Relaxed structures: I4/mmm VNi3(112) on P-3m1 HfS2(0001)

4 cells of VNi3(112) on 7 of HfS2(0001), with [20-1] along [5-4-10]; the film is strained by −2.5% and −3.9% in the plane and +2.1% along its normal. The learned potential PET-MAD placed the film on the substrate, for up to three pairs of terminations. DFT then relaxed up to 6 Å on each side of the interface, with the rest of the substrate held and the rest of the film rigid, and the same atoms of each slab alone.

The interface (28 Hf, 72 Ni, 56 S and 24 V atoms), relaxed in r2SCAN+rVV10:
180
Lattice="-1.8149 9.4306 0 -7.2596 -6.287 0 0 0 46.08" pbc="T T F"
S -7.261 -2.104 6.707
S -3.632 -2.104 6.707
S -5.446 1.04 6.707
S -1.817 1.04 6.707
S -7.261 4.183 6.707
S -3.631 4.183 6.707
S -1.817 7.327 6.707
Hf -5.45 -3.157 8.142
Hf -7.265 -0.014 8.142
Hf -3.635 -0.014 8.142
Hf -5.45 3.13 8.142
Hf -1.82 3.13 8.142
Hf -3.635 6.273 8.142
Hf -1.82 9.417 8.142
S -7.263 -4.199 9.577
S -5.448 -1.055 9.577
S -1.818 -1.055 9.577
S -7.263 2.088 9.577
S -3.633 2.088 9.577
S -5.448 5.232 9.577
S -1.818 5.232 9.577
S -7.26 -2.096 12.588
S -3.63 -2.096 12.588
S -5.445 1.048 12.588
S -1.815 1.048 12.588
S -7.26 4.191 12.588
S -3.63 4.191 12.588
S -1.815 7.335 12.588
Hf -5.445 -3.143 14.024
Hf -7.26 0 14.024
Hf -3.63 0 14.024
Hf 0 0 14.024
Hf -5.445 3.143 14.024
Hf -1.815 3.144 14.024
Hf -3.63 6.287 14.024
S -7.26 -4.191 15.46
S -5.445 -1.048 15.46
S -1.815 -1.048 15.46
S -7.26 2.096 15.46
S -3.63 2.096 15.46
S -5.445 5.239 15.46
S -1.815 5.239 15.46
S -7.26 -2.096 18.473
S -3.63 -2.096 18.473
S -5.445 1.048 18.473
S -1.815 1.048 18.473
S -7.26 4.191 18.473
S -3.63 4.191 18.473
S -1.815 7.335 18.473
Hf -5.445 -3.143 19.909
Hf -7.26 0 19.909
Hf -3.63 0 19.909
Hf 0 0 19.909
Hf -5.445 3.143 19.909
Hf -1.815 3.144 19.909
Hf -3.63 6.287 19.909
S -7.26 -4.191 21.345
S -5.445 -1.048 21.345
S -1.815 -1.048 21.345
S -7.26 2.096 21.345
S -3.63 2.096 21.345
S -5.445 5.239 21.345
S -1.815 5.239 21.345
S -5.468 1.022 24.181
S -1.739 0.98 24.184
S -3.608 4.19 24.162
S -1.829 7.328 24.244
S -3.786 -2.258 24.478
S -7.071 -2.2 24.488
S -7.328 4.33 24.562
Hf -3.586 -0.014 25.512
Hf -5.393 3.14 25.524
Hf -7.293 0.001 25.593
Hf -1.807 3.106 25.565
Hf -3.628 6.284 25.669
Hf -1.844 9.361 25.8
Hf -5.428 -3.239 26.413
S -3.63 2.061 26.986
S -1.755 5.19 27.131
S -1.952 -1.096 27.207
S -5.422 -0.809 27.198
S -7.196 2.071 27.201
S -7.592 -4.33 27.315
S -5.111 5.003 27.265
V -8.159 3.588 28.999
Ni -6.371 5.138 29.05
Ni -4.965 -1.931 29.077
Ni -3.607 1.995 29.125
V -1.817 3.57 29.07
Ni -2.262 5.933 29.147
V -4.517 6.711 29.073
Ni -2.682 8.321 29.116
Ni -6.763 -3.465 29.158
Ni -7.248 -1.107 29.158
Ni -3.125 -0.346 29.162
Ni -7.675 1.223 29.227
Ni -5.871 2.763 29.217
Ni -4.08 4.346 29.211
V -5.412 0.448 29.252
Ni -1.32 1.242 29.274
Ni -3.608 -1.669 31.136
Ni -7.217 -4.809 31.216
V -5.403 -3.256 31.163
Ni -7.698 -2.468 31.171
Ni -5.873 -0.889 31.195
V -8.144 -0.114 31.186
V -1.784 -0.105 31.204
Ni -4.055 0.684 31.216
Ni -6.334 1.468 31.245
Ni -8.604 2.272 31.176
Ni -2.252 2.267 31.214
V -4.52 3.042 31.209
Ni -6.793 3.831 31.17
Ni -2.694 4.614 31.162
Ni -4.972 5.415 31.188
Ni -3.16 6.969 31.154
Ni -4.047 -2.995 33.242
Ni -6.317 -2.221 33.244
Ni -2.235 -1.434 33.243
Ni -5.41 4.074 33.25
Ni -1.779 7.215 33.243
Ni -5.858 -4.57 33.256
V -4.501 -0.65 33.267
Ni -6.771 0.139 33.266
Ni -0.415 0.144 33.256
Ni -2.682 0.925 33.264
Ni -4.954 1.714 33.272
V -7.23 2.506 33.27
V -0.869 2.503 33.258
Ni -3.139 3.29 33.26
Ni -1.328 4.854 33.252
V -3.594 5.643 33.253
Ni -6.745 -3.55 35.318
Ni -4.932 -1.979 35.317
V -7.201 -1.193 35.306
Ni -3.115 -0.406 35.318
Ni -5.388 0.382 35.313
Ni -7.654 1.164 35.317
Ni -1.302 1.164 35.317
V -3.571 1.95 35.306
Ni -5.838 2.737 35.318
Ni -8.11 3.526 35.313
Ni -1.758 3.526 35.313
Ni -4.024 4.308 35.317
V -6.293 5.094 35.306
Ni -2.208 5.881 35.318
Ni -4.48 6.669 35.313
V -2.663 8.238 35.306
V -7.19 -4.873 37.402
Ni -5.366 -3.311 37.394
Ni -7.632 -2.522 37.35
V -3.56 -1.729 37.402
Ni -5.824 -0.956 37.35
Ni -8.088 -0.167 37.394
Ni -1.736 -0.167 37.394
Ni -4.002 0.621 37.35
V -6.282 1.414 37.402
Ni -8.546 2.188 37.35
Ni -2.194 2.188 37.35
Ni -4.458 2.976 37.394
Ni -6.725 3.765 37.35
V -2.652 4.558 37.402
Ni -4.916 5.331 37.35
Ni -3.095 6.908 37.35
Ni -5.826 -4.637 39.398
Ni -3.989 -3.045 39.397
V -6.258 -2.281 39.37
Ni -2.196 -1.494 39.398
Ni -4.454 -0.697 39.428
Ni -6.712 0.098 39.397
Ni -0.359 0.098 39.397
V -2.628 0.862 39.37
Ni -4.918 1.65 39.398
Ni -7.177 2.446 39.428
Ni -0.824 2.446 39.428
Ni -3.082 3.242 39.397
V -5.35 4.006 39.37
Ni -1.288 4.793 39.398
Ni -3.547 5.59 39.428
V -1.721 7.149 39.37

The strained slab of I4/mmm VNi3(112) alone (72 Ni and 24 V atoms), relaxed in r2SCAN+rVV10:
96
Lattice="-1.8149 9.4306 0 -7.2596 -6.287 0 0 0 24" pbc="T T F"
Ni -7.235 -1.167 6.807
Ni -3.605 1.977 6.807
Ni -6.327 5.12 6.807
Ni -2.697 8.264 6.807
Ni -6.753 -3.518 6.859
Ni -4.981 -1.986 6.86
Ni -3.123 -0.375 6.859
V -5.42 0.405 6.916
Ni -7.703 1.158 6.86
Ni -1.351 1.158 6.86
Ni -5.845 2.769 6.859
V -8.143 3.548 6.916
V -1.791 3.548 6.916
Ni -4.073 4.301 6.86
Ni -2.216 5.912 6.859
V -4.513 6.692 6.916
V -5.402 -3.284 8.836
V -8.124 -0.141 8.836
V -1.772 -0.14 8.836
V -4.494 3.003 8.836
Ni -7.23 -4.839 8.883
Ni -7.682 -2.48 8.922
Ni -3.6 -1.695 8.883
Ni -5.871 -0.911 8.925
Ni -4.052 0.663 8.922
Ni -6.323 1.448 8.883
Ni -8.593 2.233 8.925
Ni -2.241 2.233 8.925
Ni -6.774 3.807 8.922
Ni -2.693 4.592 8.883
Ni -4.963 5.376 8.925
Ni -3.145 6.95 8.922
Ni -5.85 -4.594 10.961
Ni -4.035 -3.025 10.958
Ni -6.299 -2.244 10.97
Ni -2.22 -1.451 10.961
V -4.488 -0.666 10.976
Ni -6.758 0.118 10.958
Ni -0.405 0.118 10.958
Ni -2.669 0.899 10.97
Ni -4.943 1.693 10.961
V -7.21 2.477 10.976
V -0.858 2.477 10.976
Ni -3.128 3.262 10.958
Ni -5.391 4.043 10.97
Ni -1.313 4.836 10.961
V -3.58 5.621 10.976
Ni -1.762 7.186 10.97
Ni -6.732 -3.574 13.026
Ni -4.919 -2.003 13.025
V -7.188 -1.217 13.014
Ni -3.102 -0.43 13.026
Ni -5.375 0.359 13.021
Ni -7.641 1.14 13.025
Ni -1.289 1.141 13.025
V -3.558 1.927 13.014
Ni -5.825 2.713 13.026
Ni -8.097 3.502 13.021
Ni -1.745 3.502 13.021
Ni -4.011 4.284 13.025
V -6.28 5.07 13.014
Ni -2.195 5.857 13.026
Ni -4.467 6.646 13.021
V -2.65 8.214 13.014
V -7.177 -4.897 15.11
Ni -5.353 -3.335 15.102
Ni -7.619 -2.546 15.058
V -3.547 -1.753 15.11
Ni -5.811 -0.98 15.058
Ni -8.075 -0.191 15.102
Ni -1.723 -0.191 15.102
Ni -3.989 0.597 15.058
V -6.269 1.39 15.11
Ni -8.533 2.164 15.058
Ni -2.181 2.164 15.058
Ni -4.445 2.952 15.102
Ni -6.712 3.741 15.058
V -2.639 4.534 15.11
Ni -4.903 5.307 15.058
Ni -3.082 6.884 15.058
Ni -5.813 -4.661 17.106
Ni -3.976 -3.069 17.105
V -6.245 -2.305 17.078
Ni -2.183 -1.517 17.106
Ni -4.441 -0.721 17.136
Ni -6.699 0.074 17.105
Ni -0.346 0.074 17.105
V -2.615 0.839 17.078
Ni -4.905 1.626 17.106
Ni -7.164 2.423 17.136
Ni -0.811 2.423 17.136
Ni -3.069 3.218 17.105
V -5.337 3.982 17.078
Ni -1.275 4.77 17.106
Ni -3.534 5.566 17.136
V -1.708 7.126 17.078
